Relaxed structures: Pd2Si on InGaP2(110)

The contact is strained to fit the semiconductor's face, in one or more orientations, and the learned potential PET-MAD chose the terminations. DFT then relaxed each cell, with the semiconductor's middle held.

A periodic cell with two interfaces (Ga30In34P63Pd92Si40), relaxed in r2SCAN:
259
Lattice="-8.0041 5.7136 0 -4.002 -11.4271 0 -2.0203 -1.6782 41.707" pbc="T T T"
In -6.003 -8.57 0
P -8.004 -7.021 0
P -4.002 -7.021 0
In -10.005 -2.857 0
In -6.003 -2.857 0
In -2.001 -2.857 0
P -8.004 -1.308 0
P -4.002 -1.308 0
In -6.003 2.857 0
P -8.004 4.406 0
P -6.003 -10.119 2.001
Ga -12.006 -5.714 2.001
Ga -8.004 -5.714 2.001
Ga -4.002 -5.714 2.001
P -10.005 -4.406 2.001
P -6.003 -4.406 2.001
P -2.001 -4.406 2.001
Ga -8.004 0 2.001
Ga -4.002 0 2.001
P -6.003 1.308 2.001
In -6.003 -8.57 4.002
P -8.004 -7.021 4.002
P -4.002 -7.021 4.002
In -10.005 -2.857 4.002
In -6.003 -2.857 4.002
In -2.001 -2.857 4.002
P -8.004 -1.308 4.002
P -4.002 -1.308 4.002
In -6.003 2.857 4.002
P -8.004 4.406 4.002
P -6.003 -10.119 6.003
Ga -12.006 -5.714 6.003
Ga -8.004 -5.714 6.003
Ga -4.002 -5.714 6.003
P -10.005 -4.406 6.003
P -6.003 -4.406 6.003
P -2.001 -4.406 6.003
Ga -8.004 0 6.003
Ga -4.002 0 6.003
P -6.003 1.308 6.003
P -4.053 -1.424 7.81
P -7.955 -7.129 7.932
P -4.041 -7.001 7.984
In -10.06 -2.853 8.04
In -1.973 -2.82 7.994
P -8.043 -1.29 8.017
In -6.03 2.846 8.023
P -7.989 4.437 8.041
In -5.955 -8.676 8.101
In -6.076 -2.923 8.085
Ga -4.024 0.001 9.601
Ga -7.934 -5.766 9.823
P -9.964 -4.57 9.934
Ga -8.032 0.136 9.905
Ga -4.205 -5.733 10.002
P -2.189 -4.308 10.085
P -5.963 1.332 10.117
P -6.098 -4.3 10.214
P -6.232 -9.995 10.286
Ga -11.609 -6.248 10.351
Pd -1.942 -0.798 11.125
P -3.77 -7.502 11.589
In -4.485 -1.361 11.848
In -8.11 -9.247 11.955
P -2.066 -3.062 11.953
P -8.021 -6.716 12.067
In -8.967 -3.759 12.085
In -9.419 -0.77 12.077
Pd -6.904 0.046 12.298
Pd -7.908 3.527 12.34
Pd -4.72 -9.784 12.403
Pd -6.313 -3.241 12.438
Pd -5.719 -6.764 12.68
Pd -9.673 -7.239 13.819
Si -11.787 -5.966 13.78
Pd -3.71 -3.063 13.783
Pd -9.157 1.402 13.857
Si -6.75 2.007 13.919
Pd -3.244 -6.337 14.005
Pd -7.76 -5.255 14.044
Si -5.218 -4.837 13.969
Pd -4.773 0.545 13.974
Si -6.073 -1.494 14.138
Pd -10.49 -3.972 14.21
Pd -2.211 -0.738 14.166
Si -4.589 -8.29 14.255
Pd -8.531 -1.955 14.379
Pd -7.064 -8.719 14.502
Pd -8.057 3.545 15.357
Pd -4.87 -10.25 15.522
Pd -6.381 -3.407 15.542
Pd -7.217 0.184 15.52
Pd -5.755 -6.573 15.605
Si -2.369 -2.622 15.807
Si -9.648 -0.248 15.819
Si -3.223 0.742 15.842
Si -8.177 -6.978 15.861
Si -8.777 -3.871 15.921
Pd -4.597 -1.33 16.091
Pd -5.553 2.341 16.135
Pd -3.839 -4.624 16.157
Pd -10.446 -5.859 16.293
Pd -11.359 -2.316 16.371
Pd -8.775 1.7 17.339
Pd -6.286 -8.623 17.443
Pd -7.914 -1.794 17.38
Pd -1.485 -0.708 17.422
Pd -7.185 -5.188 17.495
Si -7.206 3.63 17.718
Si -4.819 -6.499 17.826
Si -12.018 -4.34 17.769
Si -5.579 -3.187 17.795
Si -6.411 0.339 17.756
Pd -9.669 -3.887 18.121
Pd -3.248 -2.765 18.124
Pd -10.437 -0.402 18.115
Pd -4.059 0.689 18.053
Pd -8.868 -7.306 18.154
Pd -3.748 -8.158 19.52
Si -9.214 -1.999 19.538
Pd -5.337 -1.305 19.529
Pd -5.539 -10.272 19.618
Si -7.609 -8.87 19.573
Pd -10.958 -5.877 19.648
Si -8.45 -5.424 19.649
Pd -7.136 -3.407 19.634
Si -2.808 -0.87 19.551
Pd -7.949 0.045 19.59
Si -10.03 1.419 19.632
Pd -6.112 2.092 19.613
Pd -8.706 3.413 19.623
Pd -6.351 -6.825 19.672
Pd -4.526 -4.755 19.671
Pd -3.273 -2.702 21.047
Pd -4.06 0.676 21.037
Pd -8.872 -7.308 21.067
Pd -9.692 -3.829 21.062
Pd -10.453 -0.502 21.07
Si -6.401 0.228 21.437
Si -11.222 -7.703 21.476
Si -4.779 -6.675 21.476
Si -12.019 -4.311 21.482
Si -5.62 -3.148 21.462
Pd -6.39 -8.675 21.829
Pd -7.95 -1.779 21.773
Pd -1.574 -0.63 21.81
Pd -7.253 -5.193 21.885
Pd -8.828 1.636 21.863
Pd -4.092 -4.659 22.873
Pd -5.714 2.199 22.867
Pd -10.406 -5.728 22.995
Pd -11.182 -2.413 23.005
Pd -4.769 -1.21 22.957
Si -7.189 -10.619 23.27
Si -7.988 -7.201 23.266
Si -8.845 -3.688 23.323
Si -2.387 -2.625 23.256
Si -9.576 -0.401 23.288
Pd -5.657 -6.786 23.731
Pd -6.485 -3.273 23.716
Pd -7.269 0.069 23.72
Pd -8.093 3.612 23.742
Pd -4.88 -10.17 23.767
Pd -9.519 -7.443 25.077
Pd -3.122 -6.272 25.088
Pd -3.884 -2.899 25.066
Pd -4.769 0.662 25.065
Pd -9.297 1.531 25.141
Si -6.838 1.98 25.127
Pd -7.678 -5.298 25.159
Si -5.184 -4.864 25.164
Si -5.973 -1.446 25.187
Pd -6.876 -8.75 25.272
Si -4.371 -8.303 25.286
Si -11.616 -5.973 25.267
Pd -10.311 -3.976 25.263
Pd -8.469 -1.902 25.251
Pd -2.117 -0.733 25.269
Pd -5.602 -6.679 26.68
Pd -7.975 3.51 26.685
Pd -4.751 -10.108 26.818
Pd -6.314 -3.333 26.754
Pd -7.177 0.216 26.773
Si -7.174 -10.525 26.92
Si -7.896 -7.081 26.868
Si -9.539 -0.251 26.906
Si -8.671 -3.928 27.029
Si -2.382 -2.519 27.015
Pd -4.414 -1.184 27.121
Pd -9.093 -9.106 27.324
Pd -3.467 -4.623 27.319
Pd -10.009 -5.897 27.361
Pd -10.957 -2.142 27.475
Pd -8.325 -1.902 28.269
Pd -6.122 -11.81 28.561
P -6.019 -1.672 28.703
P -11.083 -7.641 28.809
In -4.693 -6.531 29.097
Pd -9.228 2.772 29.097
Pd -7.513 -7.161 29.179
In -11.62 -4.932 29.391
Pd -4.887 0.46 29.398
Pd -8.089 -4.385 29.481
In -7.7 0.623 29.539
P -10.061 -2.897 29.69
P -9.483 -8.71 29.833
In -6.447 -9.512 29.873
In -3.503 -3.871 29.996
P -6.014 -3.252 30.163
Ga -1.995 -1.776 31.443
P -8.055 -5.891 31.457
P -4.036 -0.369 31.511
P -11.969 -6.14 31.664
P -4.005 -6.073 31.655
Ga -10.034 -1.723 31.748
Ga -6.145 -7.293 31.805
P -8.021 -0.437 31.812
Ga -9.907 -7.351 31.855
Ga -6.012 -1.706 31.949
In -8.01 -10.332 33.611
P -10.019 2.8 33.643
P -6.041 -8.708 33.709
In -12.032 -4.563 33.656
In -8.027 -4.557 33.653
In -3.964 -4.508 33.734
P -10.036 -3.012 33.733
In -8.048 1.226 33.713
P -9.981 -8.737 33.76
P -6.008 -3.055 33.843
Ga -10.024 -7.392 35.704
Ga -6.022 -7.392 35.704
P -12.025 -6.084 35.704
P -8.023 -6.084 35.704
P -4.021 -6.084 35.704
Ga -10.024 -1.678 35.704
Ga -6.022 -1.678 35.704
Ga -2.02 -1.678 35.704
P -8.023 -0.37 35.704
P -4.021 -0.37 35.704
In -8.023 -10.248 37.705
P -10.024 -8.699 37.705
P -6.022 -8.7 37.705
In -12.025 -4.535 37.705
In -8.023 -4.535 37.705
In -4.021 -4.535 37.705
P -10.024 -2.986 37.705
P -6.022 -2.986 37.705
In -8.023 1.179 37.705
P -10.024 2.728 37.705
Ga -10.024 -7.392 39.706
Ga -6.022 -7.392 39.706
P -12.025 -6.084 39.706
P -8.023 -6.084 39.706
P -4.021 -6.084 39.706
Ga -10.024 -1.678 39.706
Ga -6.022 -1.678 39.706
Ga -2.02 -1.678 39.706
P -8.023 -0.37 39.706
P -4.021 -0.37 39.706

A periodic cell with two interfaces (Ga24In28P48Pd64Si28), relaxed in r2SCAN:
192
Lattice="4.002 5.7136 0 -12.0061 5.7136 0 -4.9926 4.2554 39.7353" pbc="T T T"
In -6.003 2.857 0
In -2.001 2.857 0
In 2.001 2.857 0
P -8.004 4.406 0
P -4.002 4.406 0
P 0 4.406 0
In -6.003 8.57 0
P -8.004 10.119 0
P -2.001 1.308 2.001
Ga -8.004 5.714 2.001
Ga -4.002 5.714 2.001
Ga 0 5.714 2.001
P -10.005 7.021 2.001
P -6.003 7.021 2.001
P -2.001 7.021 2.001
Ga -8.004 11.427 2.001
In -2.001 2.857 4.002
P -8.004 4.406 4.002
P -4.002 4.406 4.002
P 0 4.406 4.002
In -10.005 8.57 4.002
In -6.003 8.57 4.002
In -2.001 8.57 4.002
P -8.004 10.119 4.002
P -2.001 1.308 6.003
Ga -8.004 5.714 6.003
Ga -4.002 5.714 6.003
Ga 0 5.714 6.003
P -10.005 7.021 6.003
P -6.003 7.021 6.003
P -2.001 7.021 6.003
Ga -8.004 11.427 6.003
P -7.995 4.322 7.944
P -3.999 4.315 7.92
P -0.032 4.453 8.007
In -6.042 8.55 8.031
In -10.022 8.658 7.951
P -8.007 10.145 7.963
In -1.974 2.79 8.136
In -2.005 8.489 8.072
Ga -4.091 5.706 9.788
P -9.991 7.013 9.84
Ga -8.065 5.673 9.855
Ga -8.017 11.451 9.935
Ga 0.013 5.748 10.029
P -6.013 7.032 10.111
P -2.071 6.966 10.135
P 2.046 7.093 10.328
P 0.266 4.016 11.707
Pd -6.224 5.33 11.904
P -4.529 10.232 11.95
In -3.791 4.182 12.075
In -9.741 7.94 12.133
Pd -5.558 8.089 12.232
In -7.55 10.194 12.166
Pd -1.569 2.691 12.393
In -2.665 8.195 12.36
Pd 1.078 6.08 12.579
Si -0.447 4.521 13.902
Pd -9.708 5.713 13.926
Si -7.352 5.896 13.959
Pd -7.862 8.33 14.064
Pd -1.055 6.98 14.309
Si 1.208 7.663 14.349
Pd -2.726 4.458 14.443
Pd -8.539 11.394 14.435
Pd -5.527 4.236 14.467
Pd -10.654 8.569 14.548
Si -5.553 8.819 14.47
Pd -3.724 7.242 14.681
Pd -11.011 11.22 15.552
Pd -13.02 8.236 15.737
Pd -6.122 6.779 15.813
Pd -3.948 9.96 15.79
Si -11.1 6.672 16.013
Si -9.094 9.585 16.032
Si -4.158 5.349 16.194
Si -2.162 8.29 16.159
Pd -6.692 9.889 16.292
Pd -8.783 7.071 16.365
Pd -3.686 2.64 16.489
Pd -1.44 5.314 16.761
Pd -11.041 8.944 17.517
Pd -9.061 11.661 17.454
Pd -4.207 7.627 17.664
Pd -6.294 4.855 17.902
Si 0.464 6.228 17.919
Si -1.657 3.215 17.968
Si -6.675 7.352 18.092
Si -4.726 10.168 18.106
Pd -3.56 4.814 18.424
Pd -10.446 6.107 18.35
Pd -1.547 7.67 18.399
Pd -8.366 9.007 18.364
Pd -12.511 7.715 19.706
Pd 0.817 7.983 19.739
Si -10.183 8.203 19.702
Pd -10.43 10.803 19.72
Pd -1.158 5.052 19.781
Si -5.193 3.923 19.94
Pd -8.157 6.451 19.867
Si -8.101 10.965 19.88
Pd -5.415 6.519 20.023
Si -3.058 6.665 19.981
Pd -3.504 9.131 20.006
Pd -6.178 9.421 20.063
Pd -10.498 6.349 21.306
Pd -8.591 8.961 21.319
Pd -3.433 4.642 21.398
Pd -1.347 7.613 21.39
Si -13.717 8.707 21.639
Si -11.693 11.623 21.652
Si -6.618 7.547 21.811
Pd -11.321 9.161 21.795
Si -4.589 10.464 21.757
Pd -9.166 11.864 22.073
Pd -6.131 4.669 22.166
Pd -3.952 7.372 22.282
Pd -6.568 9.755 23.028
Pd -8.632 6.818 23.252
Pd -1.728 5.601 23.361
Pd 0.331 8.45 23.467
Si -11.107 6.832 23.583
Si -9.182 9.532 23.551
Si -4.067 5.238 23.729
Si -2.064 8.155 23.695
Pd -12.92 8.49 23.943
Pd -11.09 11.006 23.924
Pd -5.971 6.863 24.033
Pd -4.026 9.711 24.097
Pd -8.669 11.464 25.019
Pd -3.602 7.135 25.211
Si -10.508 13.034 25.248
Pd -5.568 4.271 25.268
Pd -10.527 8.472 25.31
Pd -7.73 8.678 25.314
Si -7.718 6.12 25.374
Pd -6 11.246 25.476
Pd -0.818 6.87 25.667
Pd -2.703 4.277 25.794
Si -5.447 8.804 25.835
Si -12.349 10.149 25.775
Pd -3.89 10.304 27.182
Pd -6.554 6.923 27.341
In -7.672 12.424 27.377
In -0.536 8.762 27.539
Pd -10.544 12.356 27.502
In -2.686 6.476 27.607
In -8.807 8.374 27.674
P -13.517 8.785 27.773
Pd -11.222 9.597 27.843
P -4.724 8.25 28.023
P -6.933 5.637 29.413
P -7.059 11.214 29.605
P -10.988 11.293 29.623
Ga -4.974 9.998 29.699
Ga -4.987 4.283 29.793
P -2.959 5.558 29.898
Ga -13.043 9.927 29.88
Ga -9.074 9.947 29.94
In -6.963 7.048 31.603
In -10.995 7.027 31.663
P -5.018 8.71 31.724
In -11.027 12.806 31.705
In -3 7.203 31.786
P -12.98 8.577 31.791
P -8.99 8.569 31.817
P -0.985 8.689 31.767
Ga -4.993 4.255 33.732
P -6.994 5.563 33.732
P -2.992 5.563 33.732
Ga -12.997 9.969 33.732
Ga -8.995 9.969 33.732
Ga -4.993 9.969 33.732
P -10.996 11.277 33.732
P -6.994 11.277 33.732
In -10.996 7.112 35.733
In -6.994 7.112 35.733
In -2.992 7.112 35.733
P -12.997 8.661 35.733
P -8.995 8.661 35.733
P -4.993 8.661 35.733
In -10.996 12.826 35.733
P -12.997 14.375 35.733
Ga -4.993 4.255 37.734
P -6.994 5.563 37.734
Ga -12.997 9.969 37.734
Ga -8.995 9.969 37.734
Ga -4.993 9.969 37.734
P -14.998 11.277 37.734
P -10.996 11.277 37.734
P -6.994 11.277 37.734

A periodic cell with two interfaces (Ga25In28P50Pd65Si27), relaxed in r2SCAN:
195
Lattice="4.002 5.7136 0 -12.0061 5.7136 0 5.2757 -0.6718 40.2825" pbc="T T T"
In -6.003 2.857 0
In -2.001 2.857 0
In 2.001 2.857 0
P -8.004 4.406 0
P -4.002 4.406 0
P 0 4.406 0
In -6.003 8.57 0
P -8.004 10.119 0
P -2.001 1.308 2.001
Ga -8.004 5.714 2.001
Ga -4.002 5.714 2.001
Ga 0 5.714 2.001
Ga 4.002 5.714 2.001
P -10.005 7.021 2.001
P -6.003 7.021 2.001
P -2.001 7.021 2.001
In -2.001 2.857 4.002
In 2.001 2.857 4.002
P -8.004 4.406 4.002
P -4.002 4.406 4.002
P 0 4.406 4.002
In -6.003 8.57 4.002
In -2.001 8.57 4.002
P -8.004 10.119 4.002
P -2.001 1.308 6.003
Ga -8.004 5.714 6.003
Ga -4.002 5.714 6.003
Ga 0 5.714 6.003
Ga 4.002 5.714 6.003
P -10.005 7.021 6.003
P -6.003 7.021 6.003
P -2.001 7.021 6.003
P -7.999 4.309 7.9
In -2.001 2.852 8.038
In 2.018 2.879 7.992
P -4.013 4.383 7.976
P 0.011 4.397 7.952
P 3.998 4.444 8.014
In -6.045 8.551 8.043
In -1.982 8.496 8.079
P 2.048 1.265 9.943
Ga -8.01 5.567 9.86
Ga 0.042 5.767 9.864
Ga -4.03 5.684 9.967
Ga 3.981 5.772 9.999
P -6.072 6.944 10.007
P -1.993 6.994 10.139
P 1.999 7.126 10.135
P -4.026 9.822 11.76
P 0.197 4.476 11.862
P 4.164 4.398 11.993
P -4.252 4.451 11.994
Pd -2.035 8.356 12.061
In 2.428 2.408 12.167
In -2.145 2.95 12.306
In -6.072 7.865 12.421
Ga -5.719 10.861 12.999
In -0.795 6.356 13.264
Pd 2.358 5.215 13.352
Pd -3.904 6.507 13.407
Pd -6.337 4.844 13.489
Pd 0.34 2.991 13.71
Si -2.906 8.407 14.508
Pd 2.438 1.244 14.683
Si 0.071 0.744 14.807
Pd -1.981 1.924 14.82
Pd 4.496 4.065 14.812
Pd -2.369 4.655 14.853
Pd -0.564 8.473 14.995
Si 2.136 3.717 15.196
Si -4.705 5.247 15.227
Pd -6.726 7.023 15.156
Pd -4.777 9.899 15.16
Pd 0.317 5.326 15.51
Pd -4.225 7.342 16.277
Pd 0.456 2.553 16.477
Pd -6.449 4.208 16.463
Pd 2.71 5.679 16.679
Si -8.19 5.968 16.727
Si 0.7 7.368 16.825
Si -6.236 8.787 16.751
Si -1.295 4.274 16.927
Pd -1.67 6.732 16.948
Pd 3.247 2.726 17.067
Pd 5.422 5.589 17.063
Pd -3.828 4.398 17.316
Pd -1.495 2.314 18.32
Pd -6.057 6.332 18.255
Pd -4.202 9.182 18.438
Pd 0.898 4.573 18.528
Si -3.587 6.741 18.645
Si 1.196 2.009 18.702
Si -5.748 3.736 18.77
Si 3.326 4.937 18.805
Pd -8.791 6.375 19.043
Pd -6.9 9.082 19.043
Pd -0.071 7.715 19.11
Pd -1.899 5.061 19.175
Pd 4.856 5.909 20.439
Pd 2.165 6.236 20.54
Si -5.178 10.001 20.533
Si -2.346 2.978 20.62
Pd 0.01 2.965 20.596
Pd 2.777 3.164 20.608
Pd -6.894 4.793 20.627
Si -0.102 5.631 20.565
Pd -4.953 7.428 20.58
Pd -4.21 4.503 20.74
Si -7.305 7.278 20.66
Pd -2.266 7.538 20.716
Pd 3.014 0.527 22.074
Pd 5.185 3.576 22.062
Pd -1.807 4.961 22.093
Pd 0.098 7.566 22.095
Si 3.305 5.16 22.44
Si 1.173 2.078 22.498
Si -3.822 6.364 22.472
Si -1.71 9.306 22.462
Pd 0.931 4.693 22.587
Pd -4.107 9.027 22.811
Pd -1.275 2.087 22.926
Pd -6.4 6.552 22.855
Pd 3.15 2.942 23.725
Pd -3.737 4.132 23.836
Pd 5.124 5.685 23.994
Pd -1.882 7.164 23.971
Si -8.31 5.765 24.335
Si -1.242 4.478 24.393
Si 0.577 7.107 24.401
Si -6.466 8.459 24.376
Pd -6.323 4.42 24.743
Pd 0.635 2.996 24.783
Pd 2.444 5.55 24.766
Pd -4.526 6.796 24.782
Pd -4.845 9.517 25.75
Pd -1.802 2.502 25.753
Pd 2.467 1.319 25.994
Si 4.118 6.645 26.042
Si -2.878 8.017 25.97
Pd 4.354 3.953 26.203
Pd 0.124 5.524 26.199
Pd -0.483 8.497 26.193
Pd -2.633 5.273 26.256
Pd -6.787 6.842 26.296
Si 2.024 3.808 26.548
P -4.967 5.177 26.706
Pd 2.621 5.992 27.703
Pd -4.227 7.165 27.804
Pd -2.53 9.568 27.813
In 3.399 -0.267 27.895
In -1.393 6.994 28.17
In -1.899 3.283 28.317
In 5.637 2.956 28.448
Pd 2.995 2.447 28.454
P 0.861 3.753 28.483
P -4.643 6.332 30.049
P 3.257 6.353 30.046
Ga -6.664 4.992 30.134
P 3.232 0.779 30.26
Ga -2.735 4.866 30.404
Ga 1.319 5.07 30.409
Ga 5.252 5.068 30.384
P -0.763 6.252 30.445
In -0.736 2.103 32.171
In -4.673 7.807 32.162
P -2.776 9.508 32.234
P 1.232 3.71 32.335
P 5.331 3.707 32.323
In -0.815 7.946 32.317
In 3.274 2.267 32.352
P -2.744 3.644 32.395
P 3.275 0.636 34.279
Ga -6.73 5.042 34.279
Ga -2.728 5.042 34.279
Ga 1.274 5.042 34.279
Ga 5.276 5.042 34.279
P -4.729 6.35 34.279
P -0.727 6.35 34.279
P 3.275 6.35 34.279
In -0.727 2.185 36.28
In 3.275 2.185 36.28
P -2.728 3.734 36.28
P 1.274 3.734 36.28
P 5.276 3.734 36.28
In -4.729 7.899 36.28
In -0.727 7.899 36.28
P -2.728 9.448 36.28
P 3.275 0.636 38.282
Ga -6.73 5.042 38.282
Ga -2.728 5.042 38.282
Ga 1.274 5.042 38.282
Ga 5.276 5.042 38.282
P -4.729 6.35 38.282
P -0.727 6.35 38.282
P 3.275 6.35 38.282
